Relaxed structures: Fm-3m KCl(110) on R-3m KLaO2(10-14)

3 cells of KCl(110) on 3 of KLaO2(10-14), with [1-1-2] along [20-2-1]; the film is strained by +2.8% and −1.8% in the plane and −0.6% along its normal. The learned potential PET-MAD placed the film on the substrate, for up to three pairs of terminations. DFT then relaxed up to 6 Å on each side of the interface, with the rest of the substrate held and the rest of the film rigid, and the same atoms of each slab alone.

The interface (27 Cl, 48 K, 21 La and 42 O atoms), relaxed in r2SCAN+rVV10:
138
Lattice="0 7.5034 0 -11.1099 0 0 0 0 50.4" pbc="T T F"
K -11.106 4.115 7.081
K -7.402 4.115 7.081
K -3.699 4.115 7.081
La -7.407 0.26 7.242
La -3.704 0.26 7.242
La -0.001 0.26 7.242
O -9.26 6.309 7.176
O -5.557 6.309 7.176
O -1.853 6.309 7.176
O -9.259 1.926 7.426
O -5.556 1.926 7.426
O -1.853 1.926 7.426
O -11.108 0.546 9.576
O -7.404 0.546 9.576
O -3.701 0.546 9.576
La -9.261 2.17 9.782
La -5.558 2.17 9.782
La -1.855 2.17 9.782
K -9.257 5.883 9.843
K -5.553 5.883 9.843
K -1.85 5.883 9.843
O -7.408 3.742 10.023
O -3.704 3.742 10.023
O -0.001 3.742 10.023
O -9.258 2.35 12.257
O -5.555 2.35 12.257
O -1.852 2.35 12.257
K -7.407 0.192 12.452
K -3.703 0.192 12.452
K 0 0.192 12.452
La -7.407 3.944 12.452
La -3.703 3.944 12.452
La 0 3.944 12.452
O -9.258 5.538 12.648
O -5.555 5.538 12.648
O -1.852 5.538 12.648
O -7.407 4.178 14.892
O -3.703 4.178 14.892
O 0 4.178 14.892
K -9.258 2.02 15.088
K -5.555 2.02 15.088
K -1.852 2.02 15.088
La -9.258 5.772 15.088
La -5.555 5.772 15.088
La -1.852 5.772 15.088
O -7.407 7.366 15.283
O -3.703 7.366 15.283
O 0 7.366 15.283
O -9.258 6.005 17.528
O -5.555 6.005 17.528
O -1.852 6.005 17.528
La -7.407 0.096 17.723
La -3.703 0.096 17.723
La 0 0.096 17.723
K -7.407 3.848 17.723
K -3.703 3.848 17.723
K 0 3.848 17.723
O -9.258 1.69 17.918
O -5.555 1.69 17.918
O -1.852 1.69 17.918
O -11.096 0.3 20.175
O -7.4 0.322 20.169
O -3.723 0.313 20.173
K -5.538 5.636 20.257
La -9.261 1.894 20.372
La -5.547 1.881 20.397
La -1.859 1.904 20.377
K -9.295 5.663 20.381
K -1.824 5.669 20.406
O -7.396 3.533 20.576
O -3.715 3.493 20.589
O -0.009 3.515 20.661
O -9.188 2.141 22.707
O -1.923 2.112 22.714
O -5.532 5.256 22.831
O -5.565 2.136 22.918
La -7.381 3.82 22.871
K -3.753 7.439 22.91
La -0.027 3.635 23.025
La -3.701 3.81 22.988
K -7.443 7.429 23.082
K -10.973 7.459 23.106
O -1.796 5.276 23.215
O -9.32 5.141 23.26
K -1.865 6.409 25.743
K -5.577 1.656 25.823
Cl -11.091 1.832 25.785
Cl -3.785 4.055 26.047
K -9.217 4.423 25.973
Cl -7.345 6.758 26.071
Cl -3.656 0.363 27.909
K -9.309 0.507 27.997
K -1.828 2.862 28.022
Cl -7.411 2.954 27.985
Cl -0.043 5.462 28.033
K -5.552 5.43 28.093
K -5.553 1.655 30.166
Cl -0.009 1.674 30.239
Cl -3.697 4.146 30.238
K -9.266 4.183 30.22
Cl -7.438 6.692 30.231
K -1.876 6.672 30.214
K -9.271 0.416 32.398
Cl -3.716 0.416 32.398
Cl -7.419 2.917 32.398
K -1.864 2.917 32.398
K -5.568 5.418 32.398
Cl -0.013 5.418 32.398
K -5.568 1.667 34.591
Cl -0.013 1.667 34.591
K -9.271 4.168 34.591
Cl -3.716 4.168 34.591
Cl -7.419 6.669 34.591
K -1.864 6.669 34.591
K -9.271 0.416 36.784
Cl -3.716 0.416 36.784
Cl -7.419 2.917 36.784
K -1.864 2.917 36.784
K -5.568 5.418 36.784
Cl -0.013 5.418 36.784
K -5.568 1.667 38.977
Cl -0.013 1.667 38.977
K -9.271 4.168 38.977
Cl -3.716 4.168 38.977
Cl -7.419 6.669 38.977
K -1.864 6.669 38.977
K -9.265 0.421 41.203
Cl -3.714 0.423 41.198
Cl -7.418 2.925 41.198
K -1.858 2.922 41.203
K -5.562 5.423 41.203
Cl -0.011 5.426 41.198
K -5.571 1.67 43.265
Cl -0.01 1.665 43.315
K -9.274 4.171 43.265
Cl -3.713 4.166 43.315
Cl -7.416 6.668 43.315
K -1.868 6.672 43.265

The strained slab of Fm-3m KCl(110) alone (27 Cl and 27 K atoms), relaxed in r2SCAN+rVV10:
54
Lattice="0 7.5034 0 -11.1099 0 0 0 0 30.72" pbc="T T F"
Cl -0.014 1.637 6.632
Cl -3.714 4.144 6.638
Cl -7.416 6.641 6.639
K -5.572 1.645 6.707
K -9.268 4.149 6.708
K -1.875 6.645 6.707
K -9.272 0.396 8.741
K -1.856 2.891 8.74
Cl -3.719 0.399 8.782
Cl -7.419 2.896 8.784
K -5.562 5.396 8.754
Cl -0.014 5.396 8.782
K -5.564 1.643 10.997
Cl -0.011 1.644 10.98
K -9.27 4.145 11.002
Cl -3.712 4.145 10.977
Cl -7.418 6.646 10.977
K -1.863 6.65 11.001
K -9.27 0.392 13.171
Cl -3.715 0.392 13.171
Cl -7.418 2.893 13.171
K -1.864 2.893 13.171
K -5.567 5.394 13.171
Cl -0.012 5.394 13.171
K -5.567 1.642 15.364
Cl -0.012 1.642 15.364
K -9.27 4.143 15.364
Cl -3.715 4.143 15.364
Cl -7.418 6.645 15.364
K -1.864 6.645 15.364
K -9.27 0.392 17.557
Cl -3.715 0.392 17.557
Cl -7.418 2.893 17.557
K -1.864 2.893 17.557
K -5.567 5.394 17.557
Cl -0.012 5.394 17.557
K -5.567 1.642 19.75
Cl -0.012 1.642 19.75
K -9.27 4.143 19.75
Cl -3.715 4.143 19.75
Cl -7.418 6.645 19.75
K -1.864 6.645 19.75
K -9.264 0.396 21.977
Cl -3.714 0.399 21.971
Cl -7.417 2.9 21.971
K -1.858 2.897 21.977
K -5.561 5.399 21.977
Cl -0.01 5.401 21.971
K -5.57 1.645 24.038
K -9.274 4.147 24.038
K -1.867 6.648 24.038
Cl -0.009 1.641 24.088
Cl -3.712 4.142 24.088
Cl -7.415 6.643 24.088
